Relaxed surfaces of W3SiOs2C (Fd-3m)

Miller indices refer to the conventional cell with roughly a = 11.3 Å. A slab's termination, or an adsorbate's site, needn't be the most stable one. Unless it was free, the lattice is the bulk crystal's, which may come from another functional.

A (111) slab (8 C, 16 Os, 8 Si and 24 W atoms), relaxed in r2SCAN with the first 21 atoms held:
56
Lattice="8.0586 0 0 -4.0293 6.9789 0 0 0 27.0494" pbc="T T F"
W 2.015 1.691 11.109
W 0.457 4.389 11.109
W 3.572 4.389 11.109
Os -2.015 4.239 12.57
Os -3.38 6.604 12.57
Os -0.649 6.604 12.57
W -0.457 2.063 12.754
W 4.486 2.063 12.754
W 2.015 6.343 12.754
Os 2.015 3.489 13.1
Si 2.015 1.163 13.95
C 6.044 1.163 13.95
Si 0 4.653 13.95
Si 4.029 4.653 13.95
Os -2.015 5.816 14.8
W 4.486 0.264 15.145
W 7.602 0.264 15.145
W 6.044 2.962 15.145
Os 0.649 2.701 15.33
Os 3.38 2.701 15.33
Os 2.015 5.066 15.33
Si 4.071 0.024 7.597
Si 8.017 0.024 7.597
Si 6.044 3.441 7.597
C 2.015 3.489 7.685
Os 6.044 1.163 7.95
W 0.464 2.594 8.594
W 3.565 2.594 8.594
W 2.015 5.28 8.594
Os 2.015 0.415 8.788
Os -0.648 5.027 8.788
Os 4.677 5.027 8.788
W 4.631 0.347 10.263
W 7.457 0.347 10.263
W 6.044 2.795 10.263
Si -2.015 5.816 10.634
C 0.021 2.338 10.672
C 4.008 2.338 10.672
C 2.015 5.791 10.672
W 2.015 0.727 16.698
W -0.378 4.871 16.698
W 4.407 4.871 16.698
C 4.051 0.013 17.174
C 8.037 0.013 17.174
Si 2.015 3.489 17.215
C 6.044 3.464 17.174
W -0.378 2.108 17.896
W 4.407 2.108 17.896
W 2.015 6.252 17.896
W -2.015 4.172 19.033
W -3.438 6.638 19.033
W -0.591 6.638 19.033
Os 2.015 1.945 19.129
Os 0.677 4.262 19.129
Os 3.352 4.262 19.129
Os 6.044 1.163 19.575

A (111) slab (8 C, 16 Os, 8 Si and 24 W atoms), relaxed in r2SCAN with the first 28 atoms held:
56
Lattice="8.0586 0 0 -4.0293 6.9789 0 0 0 27.0494" pbc="T T F"
Si 4.071 0.024 6.347
Si 8.017 0.024 6.347
Si 6.044 3.441 6.347
C 2.015 3.489 6.435
Os 6.044 1.163 6.7
W 0.464 2.594 7.344
W 3.565 2.594 7.344
W 2.015 5.28 7.344
Os 2.015 0.415 7.538
Os -0.648 5.027 7.538
Os 4.677 5.027 7.538
W 4.631 0.347 9.013
W 7.457 0.347 9.013
W 6.044 2.795 9.013
C 0.021 2.338 9.422
C 4.008 2.338 9.422
Si -2.015 5.816 9.384
C 2.015 5.791 9.422
W 2.015 1.691 9.859
W 0.457 4.389 9.859
W 3.572 4.389 9.859
Os -2.015 4.239 11.32
Os -3.38 6.604 11.32
Os -0.649 6.604 11.32
W -0.457 2.063 11.504
W 4.486 2.063 11.504
W 2.015 6.343 11.504
Os 2.015 3.489 11.85
Si 2.015 1.171 12.667
C 6.044 1.163 12.727
Si 0.007 4.649 12.667
Si 4.023 4.649 12.667
Os -2.015 5.816 13.571
W 4.417 0.224 13.855
W 7.67 0.224 13.855
W 6.044 3.041 13.855
Os 0.639 2.695 14.102
Os 3.39 2.695 14.102
Os 2.015 5.078 14.102
W 2.015 0.736 15.457
W -0.37 4.866 15.457
W 4.399 4.866 15.457
C 4.054 0.014 15.918
C 8.034 0.014 15.918
C 6.044 3.461 15.918
Si 2.015 3.489 15.967
W -0.386 2.104 16.649
W 4.415 2.104 16.649
W 2.015 6.261 16.649
W -2.015 4.176 17.783
W -3.434 6.636 17.783
W -0.595 6.636 17.783
Os 2.015 1.944 17.879
Os 0.677 4.262 17.879
Os 3.353 4.262 17.879
Os 6.044 1.163 18.336

A (111) slab with N added as an adsorbate (8 C, 1 N, 16 Os, 8 Si and 24 W atoms), relaxed in r2SCAN with the first 28 atoms held:
57
Lattice="8.0586 0 0 -4.0293 6.9789 0 0 0 27.0494" pbc="T T F"
Si 4.071 0.024 6.347
Si 8.017 0.024 6.347
Si 6.044 3.441 6.347
C 2.015 3.489 6.435
Os 6.044 1.163 6.7
W 0.464 2.594 7.344
W 3.565 2.594 7.344
W 2.015 5.28 7.344
Os 2.015 0.415 7.538
Os -0.648 5.027 7.538
Os 4.677 5.027 7.538
W 4.631 0.347 9.013
W 7.457 0.347 9.013
W 6.044 2.795 9.013
C 0.021 2.338 9.422
C 4.008 2.338 9.422
Si -2.015 5.816 9.384
C 2.015 5.791 9.422
W 2.015 1.691 9.859
W 0.457 4.389 9.859
W 3.572 4.389 9.859
Os -2.015 4.239 11.32
Os -3.38 6.604 11.32
Os -0.649 6.604 11.32
W -0.457 2.063 11.504
W 4.486 2.063 11.504
W 2.015 6.343 11.504
Os 2.015 3.489 11.85
Si 2.01 1.177 12.67
C 6.037 1.167 12.72
Si 0.006 4.649 12.699
Si 4.015 4.65 12.67
Os -2.026 5.823 13.564
W 7.642 0.241 13.821
W 4.424 0.214 13.862
W 6.056 3.041 13.862
Os 0.641 2.697 14.119
Os 3.395 2.693 14.103
Os 2.014 5.075 14.119
W 2.028 0.715 15.444
W 4.424 4.865 15.444
W -0.434 4.903 15.535
C 4.026 0.017 15.946
C 7.994 0.037 15.863
C 6.028 3.484 15.946
Si 2.055 3.466 15.95
W 4.514 2.047 16.619
W -0.341 2.211 16.64
W 1.944 6.169 16.64
W -2.116 4.267 17.847
W -3.619 6.742 17.754
W -0.724 6.678 17.847
Os 2.034 1.971 17.858
Os 3.339 4.232 17.858
Os 0.677 4.262 17.979
Os 6.161 1.095 18.314
N -0.719 5.068 19.029

A (111) slab with N added as an adsorbate (8 C, 1 N, 16 Os, 8 Si and 24 W atoms), relaxed in r2SCAN with the first 28 atoms held:
57
Lattice="8.0586 0 0 -4.0293 6.9789 0 0 0 27.0494" pbc="T T F"
Si 4.071 0.024 6.347
Si 8.017 0.024 6.347
Si 6.044 3.441 6.347
C 2.015 3.489 6.435
Os 6.044 1.163 6.7
W 0.464 2.594 7.344
W 3.565 2.594 7.344
W 2.015 5.28 7.344
Os 2.015 0.415 7.538
Os -0.648 5.027 7.538
Os 4.677 5.027 7.538
W 4.631 0.347 9.013
W 7.457 0.347 9.013
W 6.044 2.795 9.013
C 0.021 2.338 9.422
C 4.008 2.338 9.422
Si -2.015 5.816 9.384
C 2.015 5.791 9.422
W 2.015 1.691 9.859
W 0.457 4.389 9.859
W 3.572 4.389 9.859
Os -2.015 4.239 11.32
Os -3.38 6.604 11.32
Os -0.649 6.604 11.32
W -0.457 2.063 11.504
W 4.486 2.063 11.504
W 2.015 6.343 11.504
Os 2.015 3.489 11.85
Si 2.015 1.166 12.672
C 6.044 1.163 12.727
Si 0.002 4.651 12.672
Si 4.027 4.651 12.672
Os -2.015 5.816 13.59
W 4.427 0.23 13.864
W 7.66 0.23 13.864
W 6.044 3.03 13.864
Os 0.643 2.697 14.097
Os 3.386 2.697 14.097
Os 2.015 5.073 14.097
W 2.015 0.735 15.486
W -0.371 4.867 15.486
W 4.4 4.867 15.486
C 4.053 0.014 15.935
C 8.035 0.014 15.935
Si 2.015 3.489 15.945
C 6.044 3.462 15.935
W -0.403 2.094 16.581
W 4.432 2.094 16.581
W 2.015 6.281 16.581
Os 2.015 1.972 17.823
Os 0.701 4.248 17.823
Os 3.329 4.248 17.823
W -2.015 4.035 17.907
W -3.557 6.706 17.907
W -0.473 6.706 17.907
Os 6.044 1.163 18.375
N -2.015 5.816 18.803

A (111) slab with O added as an adsorbate (8 C, 1 O, 16 Os, 8 Si and 24 W atoms), relaxed in r2SCAN with the first 28 atoms held:
57
Lattice="8.0586 0 0 -4.0293 6.9789 0 0 0 27.0494" pbc="T T F"
Si 4.071 0.024 6.347
Si 8.017 0.024 6.347
Si 6.044 3.441 6.347
C 2.015 3.489 6.435
Os 6.044 1.163 6.7
W 0.464 2.594 7.344
W 3.565 2.594 7.344
W 2.015 5.28 7.344
Os 2.015 0.415 7.538
Os -0.648 5.027 7.538
Os 4.677 5.027 7.538
W 4.631 0.347 9.013
W 7.457 0.347 9.013
W 6.044 2.795 9.013
C 0.021 2.338 9.422
C 4.008 2.338 9.422
Si -2.015 5.816 9.384
C 2.015 5.791 9.422
W 2.015 1.691 9.859
W 0.457 4.389 9.859
W 3.572 4.389 9.859
Os -2.015 4.239 11.32
Os -3.38 6.604 11.32
Os -0.649 6.604 11.32
W -0.457 2.063 11.504
W 4.486 2.063 11.504
W 2.015 6.343 11.504
Os 2.015 3.489 11.85
Si 2.015 1.164 12.665
C 6.044 1.163 12.729
Si 0.001 4.652 12.665
Si 4.029 4.652 12.665
Os -2.015 5.816 13.596
W 4.427 0.229 13.871
W 7.661 0.229 13.871
W 6.044 3.031 13.871
Os 0.646 2.699 14.092
Os 3.383 2.699 14.092
Os 2.015 5.07 14.092
W 2.015 0.744 15.476
W -0.363 4.862 15.476
W 4.392 4.862 15.476
C 4.066 0.021 15.933
C 8.022 0.021 15.933
C 6.044 3.447 15.933
Si 2.015 3.489 15.954
W -0.38 2.107 16.601
W 4.409 2.107 16.601
W 2.015 6.254 16.601
Os 2.015 1.962 17.834
Os 0.692 4.253 17.834
Os 3.337 4.253 17.834
W -2.015 3.975 17.882
W -3.608 6.736 17.882
W -0.421 6.736 17.882
Os 6.044 1.163 18.368
O -2.015 5.816 18.806

A (111) slab with O added as an adsorbate (8 C, 1 O, 16 Os, 8 Si and 24 W atoms), relaxed in r2SCAN with the first 28 atoms held:
57
Lattice="8.0586 0 0 -4.0293 6.9789 0 0 0 27.0494" pbc="T T F"
Si 4.071 0.024 6.347
Si 8.017 0.024 6.347
Si 6.044 3.441 6.347
C 2.015 3.489 6.435
Os 6.044 1.163 6.7
W 0.464 2.594 7.344
W 3.565 2.594 7.344
W 2.015 5.28 7.344
Os 2.015 0.415 7.538
Os -0.648 5.027 7.538
Os 4.677 5.027 7.538
W 4.631 0.347 9.013
W 7.457 0.347 9.013
W 6.044 2.795 9.013
C 0.021 2.338 9.422
C 4.008 2.338 9.422
Si -2.015 5.816 9.384
C 2.015 5.791 9.422
W 2.015 1.691 9.859
W 0.457 4.389 9.859
W 3.572 4.389 9.859
Os -2.015 4.239 11.32
Os -3.38 6.604 11.32
Os -0.649 6.604 11.32
W -0.457 2.063 11.504
W 4.486 2.063 11.504
W 2.015 6.343 11.504
Os 2.015 3.489 11.85
Si 2.014 1.174 12.688
C 6.044 1.156 12.721
Si 0.009 4.642 12.671
Si 4.02 4.642 12.672
Os -2.014 5.811 13.558
W 6.045 3.009 13.819
W 4.418 0.233 13.857
W 7.669 0.235 13.858
Os 0.642 2.697 14.125
Os 3.389 2.693 14.123
Os 2.016 5.079 14.111
W -0.39 4.891 15.448
W 4.414 4.89 15.448
W 2.011 0.689 15.492
C 6.043 3.421 15.853
C 0.006 6.974 15.941
C 4.014 6.976 15.938
Si 2.019 3.537 15.954
W 2.01 6.378 16.636
W -0.249 2.104 16.675
W 4.306 2.086 16.658
W -2.01 3.948 17.745
W -3.407 6.47 17.805
W -0.644 6.452 17.805
Os 0.737 4.275 17.873
Os 3.323 4.261 17.866
Os 2.031 1.929 17.971
Os 6.06 1.314 18.321
O 2.013 0.27 19.084

A (111) slab with O added as an adsorbate (8 C, 1 O, 16 Os, 8 Si and 24 W atoms), relaxed in r2SCAN with the first 28 atoms held:
57
Lattice="8.0586 0 0 -4.0293 6.9789 0 0 0 27.0494" pbc="T T F"
Si 4.071 0.024 6.347
Si 8.017 0.024 6.347
Si 6.044 3.441 6.347
C 2.015 3.489 6.435
Os 6.044 1.163 6.7
W 0.464 2.594 7.344
W 3.565 2.594 7.344
W 2.015 5.28 7.344
Os 2.015 0.415 7.538
Os -0.648 5.027 7.538
Os 4.677 5.027 7.538
W 4.631 0.347 9.013
W 7.457 0.347 9.013
W 6.044 2.795 9.013
C 0.021 2.338 9.422
C 4.008 2.338 9.422
Si -2.015 5.816 9.384
C 2.015 5.791 9.422
W 2.015 1.691 9.859
W 0.457 4.389 9.859
W 3.572 4.389 9.859
Os -2.015 4.239 11.32
Os -3.38 6.604 11.32
Os -0.649 6.604 11.32
W -0.457 2.063 11.504
W 4.486 2.063 11.504
W 2.015 6.343 11.504
Os 2.015 3.489 11.85
Si 2.011 1.171 12.677
C 6.045 1.162 12.722
Si 0.018 4.642 12.668
Si 4.02 4.652 12.677
Os -2.007 5.811 13.549
W 4.422 0.222 13.849
W 6.048 3.039 13.849
W 7.669 0.225 13.865
Os 0.64 2.692 14.114
Os 3.39 2.695 14.087
Os 2.017 5.079 14.114
W 1.992 0.708 15.493
W -0.375 4.869 15.46
W 4.412 4.9 15.493
C 4.064 -0.001 15.923
C -1.997 3.46 15.923
Si 2.038 3.476 15.954
C -3.992 6.957 15.97
W -0.355 2.015 16.621
W 4.474 2.07 16.582
W 2.107 6.278 16.621
Os 2.097 1.914 17.828
W -1.972 4.135 17.8
Os 0.72 4.237 17.838
Os 3.42 4.206 17.828
W -0.537 6.619 17.8
W -3.477 6.66 18.187
Os 6.004 1.186 18.304
O -3.945 6.93 19.823
